Relaxed structures: Fd-3m ZnAl2S4(110) on F-43m BN(110)

1 cell of ZnAl2S4(110) on 8 of BN(110), with [1-10] along [001]; the film is strained by +2.3% and +2.3% in the plane and −1.2% along its normal. The learned potential PET-MAD placed the film on the substrate, for up to three pairs of terminations. DFT then relaxed up to 6 Å on each side of the interface, with the rest of the substrate held and the rest of the film rigid, and the same atoms of each slab alone.

The interface (24 Al, 88 B, 88 N, 48 S and 12 Zn atoms), relaxed in r2SCAN+rVV10:
260
Lattice="0 7.2211 0 -10.2122 0 0 0 0 50.4" pbc="T T F"
N -8.936 2.765 7.398
N -6.383 2.765 7.398
N -3.83 2.765 7.398
N -1.277 2.765 7.398
N -8.936 6.375 7.398
N -6.383 6.375 7.398
N -3.83 6.375 7.398
N -1.277 6.375 7.398
B -7.66 3.421 7.617
B -5.107 3.421 7.617
B -2.554 3.421 7.617
B -0.001 3.421 7.617
B -7.66 7.031 7.617
B -5.107 7.031 7.617
B -2.554 7.031 7.617
B -0.001 7.031 7.617
N -7.66 0.923 8.639
N -5.106 0.923 8.639
N -2.553 0.923 8.639
N 0 0.923 8.639
B -8.936 1.801 8.621
B -6.383 1.801 8.621
B -3.83 1.801 8.621
B -1.277 1.801 8.621
N -7.66 4.534 8.639
N -5.106 4.534 8.639
N -2.553 4.534 8.639
N 0 4.534 8.639
B -8.936 5.412 8.621
B -6.383 5.412 8.621
B -3.83 5.412 8.621
B -1.277 5.412 8.621
N -8.936 2.706 9.946
N -6.383 2.706 9.946
N -3.83 2.706 9.946
N -1.277 2.706 9.946
N -8.936 6.317 9.946
N -6.383 6.317 9.946
N -3.83 6.317 9.946
N -1.277 6.317 9.946
B -7.659 3.607 9.962
B -5.106 3.607 9.962
B -2.553 3.607 9.962
B 0 3.607 9.962
B -7.659 7.217 9.962
B -5.106 7.217 9.962
B -2.553 7.217 9.962
B 0 7.217 9.962
N -7.659 0.903 11.214
N -5.106 0.903 11.214
N -2.553 0.903 11.214
N 0 0.903 11.214
B -8.936 1.805 11.214
B -6.383 1.805 11.214
B -3.83 1.805 11.214
B -1.276 1.805 11.214
N -7.659 4.513 11.214
N -5.106 4.513 11.214
N -2.553 4.513 11.214
N 0 4.513 11.214
B -8.936 5.416 11.214
B -6.383 5.416 11.214
B -3.83 5.416 11.214
B -1.276 5.416 11.214
B -7.659 0 12.491
B -5.106 0 12.491
B -2.553 0 12.491
B 0 0 12.491
N -8.936 2.708 12.491
N -6.383 2.708 12.491
N -3.83 2.708 12.491
N -1.276 2.708 12.491
B -7.659 3.611 12.491
B -5.106 3.611 12.491
B -2.553 3.611 12.491
B 0 3.611 12.491
N -8.936 6.319 12.491
N -6.383 6.319 12.491
N -3.83 6.319 12.491
N -1.276 6.319 12.491
N -7.659 0.903 13.767
N -5.106 0.903 13.767
N -2.553 0.903 13.767
N 0 0.903 13.767
B -8.936 1.805 13.767
B -6.383 1.805 13.767
B -3.83 1.805 13.767
B -1.276 1.805 13.767
N -7.659 4.513 13.767
N -5.106 4.513 13.767
N -2.553 4.513 13.767
N 0 4.513 13.767
B -8.936 5.416 13.767
B -6.383 5.416 13.767
B -3.83 5.416 13.767
B -1.276 5.416 13.767
B -7.659 0 15.044
B -5.106 0 15.044
B -2.553 0 15.044
B 0 0 15.044
N -8.936 2.708 15.044
N -6.383 2.708 15.044
N -3.83 2.708 15.044
N -1.276 2.708 15.044
B -7.659 3.611 15.044
B -5.106 3.611 15.044
B -2.553 3.611 15.044
B 0 3.611 15.044
N -8.936 6.319 15.044
N -6.383 6.319 15.044
N -3.83 6.319 15.044
N -1.276 6.319 15.044
N -7.659 0.903 16.321
N -5.106 0.903 16.321
N -2.553 0.903 16.321
N 0 0.903 16.321
B -8.936 1.805 16.321
B -6.383 1.805 16.321
B -3.83 1.805 16.321
B -1.276 1.805 16.321
N -7.659 4.513 16.321
N -5.106 4.513 16.321
N -2.553 4.513 16.321
N 0 4.513 16.321
B -8.936 5.416 16.321
B -6.383 5.416 16.321
B -3.83 5.416 16.321
B -1.276 5.416 16.321
B -10.208 0.002 17.615
B -5.109 0 17.593
N -8.934 2.699 17.595
N -6.384 2.695 17.589
N -3.829 2.698 17.589
N -1.278 2.699 17.608
B -10.202 3.599 17.582
B -7.658 3.6 17.58
B -5.117 3.598 17.571
B -2.557 3.6 17.564
N -8.94 6.316 17.594
N -6.382 6.322 17.592
N -3.831 6.32 17.581
N -1.273 6.32 17.588
B -7.663 7.215 17.59
B -2.551 7.204 17.574
N -2.55 4.537 18.841
N -7.66 0.91 18.926
N -5.095 0.92 18.919
N -2.552 0.911 18.927
N -0.006 0.918 18.931
B -8.944 1.783 18.942
B -6.382 1.787 18.938
B -3.831 1.794 18.912
B -1.27 1.764 18.888
N -7.654 4.53 18.881
N -5.113 4.529 18.867
N -0.011 4.514 18.894
B -8.931 5.413 18.926
B -6.38 5.419 18.918
B -3.843 5.407 18.883
B -1.268 5.419 18.904
B -7.657 3.453 19.924
B -5.128 3.458 19.906
B -2.589 3.515 19.876
B -2.553 6.951 19.933
B -10.191 3.456 19.952
B -7.65 6.992 19.957
B -5.089 7.066 20.041
N -8.937 2.793 20.145
N -6.383 2.782 20.136
N -3.819 2.829 20.119
N -8.905 6.308 20.135
N -3.828 6.3 20.104
N -1.289 6.305 20.134
N -6.364 6.35 20.146
N -1.336 2.811 20.239
B -10.189 7.086 20.218
Al -1.919 1.758 21.859
S -10.208 0.654 22.036
S -4.421 0.997 22.132
S -7.152 2.961 23.525
Zn -8.412 0.997 23.606
S -7.045 6.337 23.561
S -2.391 2.866 23.739
Al -4.933 2.583 23.846
S -2.426 6.554 23.767
Al -4.781 6.64 23.89
Zn -1.281 4.768 24.267
Al -7.254 4.648 25.19
S -4.848 4.595 25.194
Al -2.127 0.953 25.435
S -9.923 1.026 25.506
S -4.601 1.052 25.522
S -9.674 4.641 25.523
S -2.04 2.697 27.135
S -7.398 3.002 27.124
Zn -3.454 4.617 27.133
S -7.385 6.274 27.13
Al -9.798 2.815 27.155
Al -9.791 6.451 27.16
S -2.048 6.548 27.194
Zn -6.174 1.033 27.271
S -9.937 1.02 28.778
S -9.729 4.636 28.778
Al -2.176 1.027 28.9
Al -7.28 4.635 28.901
S -4.624 1.023 29.02
S -4.831 4.633 29.022
Zn -8.532 1.029 30.643
S -2.288 2.694 30.644
Al -4.728 2.828 30.643
S -7.165 2.964 30.644
Zn -0.924 4.632 30.643
S -7.173 6.314 30.643
Al -4.727 6.44 30.644
S -2.281 6.569 30.644
S -4.623 1.025 32.264
S -4.831 4.631 32.265
Al -2.174 1.024 32.388
Al -7.282 4.637 32.386
S -9.937 1.022 32.508
S -9.73 4.633 32.506
Zn -6.03 1.021 34.129
S -2.067 2.703 34.129
Al -9.834 2.829 34.13
S -7.387 2.958 34.13
Zn -3.426 4.64 34.129
S -7.394 6.305 34.13
Al -9.834 6.439 34.129
S -2.059 6.575 34.13
S -9.937 1.02 35.751
S -9.729 4.636 35.75
Al -2.176 1.027 35.872
Al -7.28 4.635 35.874
S -4.624 1.023 35.992
S -4.831 4.633 35.995
Zn -1.091 4.634 37.482
Al -4.667 2.845 37.615
S -7.152 2.922 37.567
S -7.155 6.347 37.566
Al -4.668 6.423 37.612
Zn -8.613 1.025 37.662
S -2.276 2.655 37.651
S -2.278 6.611 37.65
S -9.708 4.633 39.234
Al -7.243 4.636 39.212
S -4.551 1.021 39.255
S -4.847 4.631 39.258
S -9.95 1.025 39.642
Al -2.152 1.022 39.67
Zn -6.321 1.022 40.566
S -7.499 2.888 40.95
Al -10.006 3.097 40.933
Al -10.006 6.17 40.934
S -7.499 6.377 40.946
S -2.022 2.769 41.237
S -2.02 6.495 41.236
Zn -3.57 4.631 41.393
Al -7.103 4.633 42.384
S -9.483 4.632 42.709
S -5.09 4.634 43.154

The strained slab of Fd-3m ZnAl2S4(110) alone (24 Al, 48 S and 12 Zn atoms), relaxed in r2SCAN+rVV10:
84
Lattice="0 7.2211 0 -10.2122 0 0 0 0 34.56" pbc="T T F"
S -0.078 1.028 6.522
S -4.477 1.027 6.953
Al -2.1 1.027 7.277
Zn -8.762 1.027 8.275
S -7.225 2.896 8.426
S -7.225 6.379 8.425
Al -4.992 2.566 8.722
S -2.5 2.779 8.707
S -2.499 6.496 8.706
Al -4.992 6.709 8.721
Zn -1.305 4.637 9.081
Al -7.358 4.638 10.005
S -4.949 4.638 10.023
S -10.051 1.027 10.402
S -4.702 1.027 10.418
Al -2.241 1.028 10.445
S -9.762 4.637 10.414
S -7.486 3.006 12.014
Zn -3.599 4.639 12.005
S -7.486 6.268 12.012
Al -9.88 6.461 12.048
S -2.151 2.736 12.091
Al -9.879 2.813 12.051
S -2.152 6.541 12.091
Zn -6.291 1.027 12.17
S -10.037 1.024 13.672
S -9.829 4.64 13.672
Al -2.276 1.03 13.794
Al -7.38 4.639 13.796
S -4.724 1.027 13.914
S -4.931 4.637 13.916
Zn -8.632 1.033 15.537
S -2.389 2.698 15.538
Al -4.828 2.832 15.537
S -7.266 2.968 15.538
Zn -1.024 4.635 15.537
S -7.273 6.317 15.537
Al -4.827 6.443 15.538
S -2.381 6.572 15.538
S -4.723 1.029 17.158
S -4.931 4.634 17.159
Al -2.274 1.028 17.282
Al -7.382 4.641 17.28
S -10.037 1.026 17.403
S -9.83 4.637 17.4
Zn -6.13 1.025 19.023
S -2.167 2.707 19.023
Al -9.934 2.833 19.024
S -7.487 2.962 19.024
Zn -3.526 4.644 19.023
S -7.495 6.309 19.024
Al -9.934 6.443 19.023
S -2.159 6.579 19.024
S -10.037 1.024 20.645
S -9.829 4.64 20.644
Al -2.276 1.03 20.766
Al -7.38 4.639 20.768
S -4.724 1.027 20.887
S -4.931 4.637 20.889
Zn -1.191 4.638 22.376
S -2.376 2.659 22.545
Al -4.767 2.848 22.509
S -7.253 2.926 22.461
S -7.255 6.35 22.46
Al -4.768 6.427 22.506
S -2.378 6.615 22.544
Zn -8.713 1.029 22.556
S -4.651 1.024 24.149
S -9.808 4.637 24.128
Al -7.343 4.64 24.106
S -4.947 4.635 24.152
S -10.051 1.029 24.536
Al -2.252 1.025 24.564
Zn -6.421 1.026 25.46
S -7.599 2.892 25.844
Al -10.107 3.101 25.827
Al -10.106 6.174 25.828
S -7.599 6.38 25.84
S -2.122 2.772 26.131
S -2.12 6.499 26.131
Zn -3.67 4.635 26.287
Al -7.203 4.637 27.278
S -9.583 4.636 27.603
S -5.19 4.638 28.048
